Relaxed structures from a DFT study of ZnCl adsorbed on Ni(111)

They can include metastable forms and reference structures, such as a clean host or a free molecule. Learned potentials proposed many of the starting structures, and made any amorphous part.

A slab (ClNi64Zn, net moment 39.4 μB), relaxed in rev-vdW-DF2 with the first 32 atoms held:
66
Lattice="9.8909 0 0 -4.9455 8.5658 0 0 0 22.5" pbc="T T F"
Ni 0 0 6
Ni 2.473 0 6
Ni 4.946 0 6
Ni 7.418 0 6
Ni -1.236 2.141 6
Ni 1.236 2.141 6
Ni 3.709 2.141 6
Ni 6.182 2.141 6
Ni -2.473 4.283 6
Ni 0 4.283 6
Ni 2.473 4.283 6
Ni 4.946 4.283 6
Ni -3.709 6.424 6
Ni -1.236 6.424 6
Ni 1.236 6.424 6
Ni 3.709 6.424 6
Ni 0 1.428 8.019
Ni 2.473 1.428 8.019
Ni 4.946 1.428 8.019
Ni 7.418 1.428 8.019
Ni -1.236 3.569 8.019
Ni 1.236 3.569 8.019
Ni 3.709 3.569 8.019
Ni 6.182 3.569 8.019
Ni -2.473 5.71 8.019
Ni 0 5.71 8.019
Ni 2.473 5.71 8.019
Ni 4.946 5.71 8.019
Ni -3.709 7.852 8.019
Ni -1.236 7.852 8.019
Ni 1.236 7.852 8.019
Ni 3.709 7.852 8.019
Ni 1.25 0.706 10.047
Ni 3.703 0.712 10.022
Ni 6.193 0.714 10.012
Ni 8.664 0.706 10.032
Ni 0.012 2.851 10.032
Ni 2.476 2.857 10.036
Ni 4.946 2.851 10.035
Ni 7.424 2.852 10.03
Ni -1.231 4.987 10.012
Ni 3.711 4.996 10.032
Ni 6.186 4.998 10.035
Ni -2.474 7.144 10.022
Ni 0.011 7.132 10.03
Ni 4.946 7.135 10.036
Ni 1.239 5.013 10.064
Ni 2.46 7.128 10.064
Ni 4.969 0.049 11.964
Ni 7.434 0.014 12.021
Ni -1.231 2.138 12.031
Ni 1.24 2.138 12.033
Ni 3.711 2.143 12.042
Ni 6.193 2.151 12.025
Ni -0.005 4.263 12.021
Ni 2.484 4.274 12.031
Ni 4.95 4.28 12.031
Ni 7.416 4.269 12.025
Ni -1.267 6.379 11.964
Ni 3.723 6.419 12.031
Ni 6.182 6.422 12.042
Ni -4.94 8.565 12.034
Ni -2.468 8.563 12.094
Ni 1.231 6.428 12.193
Zn -1.084 7.764 13.938
Cl 0.922 6.606 14.47

A slab (ClNi64Zn, net moment 39.2 μB), relaxed in rev-vdW-DF2 with the first 32 atoms held:
66
Lattice="9.8909 0 0 -4.9455 8.5658 0 0 0 22.5" pbc="T T F"
Ni 0 0 6
Ni 2.473 0 6
Ni 4.946 0 6
Ni 7.418 0 6
Ni -1.236 2.141 6
Ni 1.236 2.141 6
Ni 3.709 2.141 6
Ni 6.182 2.141 6
Ni -2.473 4.283 6
Ni 0 4.283 6
Ni 2.473 4.283 6
Ni 4.946 4.283 6
Ni -3.709 6.424 6
Ni -1.236 6.424 6
Ni 1.236 6.424 6
Ni 3.709 6.424 6
Ni 0 1.428 8.019
Ni 2.473 1.428 8.019
Ni 4.946 1.428 8.019
Ni 7.418 1.428 8.019
Ni -1.236 3.569 8.019
Ni 1.236 3.569 8.019
Ni 3.709 3.569 8.019
Ni 6.182 3.569 8.019
Ni -2.473 5.71 8.019
Ni 0 5.71 8.019
Ni 2.473 5.71 8.019
Ni 4.946 5.71 8.019
Ni -3.709 7.852 8.019
Ni -1.236 7.852 8.019
Ni 1.236 7.852 8.019
Ni 3.709 7.852 8.019
Ni 1.241 0.712 10.035
Ni 3.714 0.71 10.036
Ni 6.184 0.71 10.037
Ni 8.657 0.712 10.036
Ni 0.004 2.854 10.031
Ni 2.476 2.854 10.036
Ni 4.949 2.853 10.034
Ni 7.423 2.855 10.037
Ni -1.233 4.994 10.026
Ni 1.241 4.994 10.026
Ni 3.712 4.994 10.036
Ni 6.188 4.994 10.036
Ni -2.469 7.136 10.031
Ni 0.004 7.137 10.026
Ni 2.475 7.135 10.031
Ni 4.949 7.135 10.035
Ni -1.233 2.138 12.032
Ni 1.239 2.138 12.031
Ni 3.713 2.14 12.032
Ni 6.185 2.14 12.032
Ni -2.466 4.283 12.041
Ni 0.003 4.269 12.027
Ni 2.473 4.283 12.039
Ni 4.949 4.28 12.032
Ni -3.707 6.424 12.031
Ni -1.242 6.428 12.027
Ni 1.249 6.428 12.028
Ni 3.713 6.423 12.031
Ni -4.943 8.564 12.033
Ni -2.471 8.564 12.031
Ni 0.003 8.56 12.041
Ni 2.477 8.564 12.032
Zn 0.004 5.705 14.025
Cl 0.022 5.685 16.137

A slab (ClNi64Zn, net moment 39.2 μB), relaxed in rev-vdW-DF2 with the first 32 atoms held:
66
Lattice="9.8909 0 0 -4.9455 8.5658 0 0 0 22.5" pbc="T T F"
Ni 0 0 6
Ni 2.473 0 6
Ni 4.946 0 6
Ni 7.418 0 6
Ni -1.236 2.141 6
Ni 1.236 2.141 6
Ni 3.709 2.141 6
Ni 6.182 2.141 6
Ni -2.473 4.283 6
Ni 0 4.283 6
Ni 2.473 4.283 6
Ni 4.946 4.283 6
Ni -3.709 6.424 6
Ni -1.236 6.424 6
Ni 1.236 6.424 6
Ni 3.709 6.424 6
Ni 0 1.428 8.019
Ni 2.473 1.428 8.019
Ni 4.946 1.428 8.019
Ni 7.418 1.428 8.019
Ni -1.236 3.569 8.019
Ni 1.236 3.569 8.019
Ni 3.709 3.569 8.019
Ni 6.182 3.569 8.019
Ni -2.473 5.71 8.019
Ni 0 5.71 8.019
Ni 2.473 5.71 8.019
Ni 4.946 5.71 8.019
Ni -3.709 7.852 8.019
Ni -1.236 7.852 8.019
Ni 1.236 7.852 8.019
Ni 3.709 7.852 8.019
Ni 1.241 0.712 10.035
Ni 3.713 0.715 10.039
Ni 6.186 0.711 10.034
Ni 8.659 0.71 10.033
Ni 0.005 2.854 10.033
Ni 2.478 2.853 10.031
Ni 4.949 2.853 10.031
Ni 7.422 2.853 10.033
Ni -1.232 4.995 10.034
Ni 1.241 4.995 10.031
Ni 3.713 4.994 10.023
Ni 6.186 4.995 10.031
Ni -2.472 7.135 10.039
Ni 0.006 7.135 10.038
Ni 2.476 7.136 10.03
Ni 4.95 7.135 10.031
Ni -1.232 2.139 12.031
Ni 1.24 2.14 12.031
Ni 3.713 2.139 12.04
Ni 6.186 2.14 12.03
Ni -2.469 4.28 12.03
Ni 0.004 4.281 12.03
Ni 2.47 4.277 12.03
Ni 4.956 4.277 12.03
Ni -3.705 6.423 12.04
Ni -1.233 6.422 12.034
Ni 1.24 6.423 12.039
Ni 3.713 6.431 12.028
Ni -4.942 8.564 12.031
Ni -2.469 8.564 12.035
Ni 0.004 8.564 12.034
Ni 2.477 8.564 12.03
Zn 3.712 5 14.03
Cl 3.71 5.018 16.143
